Relaxed point defects in YHf2N2 (R-3m)

Each is one defect in a periodic cell, named by the atoms that it adds and removes. Nearby atoms may have rearranged, and its site needn't be the most stable one. Unless it was free, the lattice is the bulk crystal's, which may come from another functional.

One N vacancy (Hf24N23Y12), relaxed in r2SCAN:
59
Lattice="4.9555 -8.5832 0 -3.3037 15.2589 7.9941 -16.5183 24.7958 15.9882" pbc="T T T"
Hf -0.002 -0.001 5.319
Hf -1.661 2.867 5.304
Hf 1.649 2.88 5.3
Hf -3.303 5.711 5.304
Hf -0.002 5.721 5.305
Hf -1.637 8.572 5.3
N -1.655 4.767 6.477
N 1.654 4.771 6.485
N -3.302 7.63 6.478
N 0.003 7.63 6.485
N -4.954 10.492 6.478
N -1.652 10.491 6.476
Y -3.304 3.815 7.993
Y -1.659 6.678 7.996
Y 1.649 6.674 7.988
Y -3.266 9.558 7.958
Y -4.957 12.391 7.996
N -1.638 8.585 9.516
N -6.616 11.447 9.514
N -3.295 11.456 9.516
N -8.261 14.296 9.514
N -4.95 14.309 9.507
Hf -4.956 10.556 10.731
Hf -6.593 13.36 10.686
Hf -3.304 13.356 10.679
Hf -8.202 16.179 10.731
Hf -4.952 16.21 10.679
Hf -6.624 19.064 10.664
Hf -8.249 12.404 13.301
Hf -9.91 15.258 13.294
Hf -6.612 15.257 13.289
Hf -11.563 18.121 13.294
Hf -8.259 18.12 13.291
Hf -9.915 20.978 13.289
N -9.916 17.164 14.469
N -6.603 17.163 14.49
N -11.559 20.029 14.477
N -8.26 20.033 14.49
N -13.212 22.891 14.477
N -9.902 22.894 14.485
Y -13.211 19.076 15.982
Y -9.913 19.073 15.98
Y -14.863 21.937 15.982
Y -11.557 21.938 15.989
Y -8.259 21.898 15.961
Y -13.216 24.795 15.98
Y -9.943 24.814 15.961
N -13.22 20.978 17.495
N -9.917 20.965 17.512
N -14.869 23.848 17.502
N -11.58 23.844 17.512
N -16.515 26.698 17.502
N -13.219 26.7 17.494
Hf -13.216 22.88 18.675
Hf -11.553 25.743 18.657
Hf -14.863 25.751 18.653
Hf -16.526 28.614 18.675
Hf -13.215 28.623 18.657
Hf -14.928 31.436 18.736
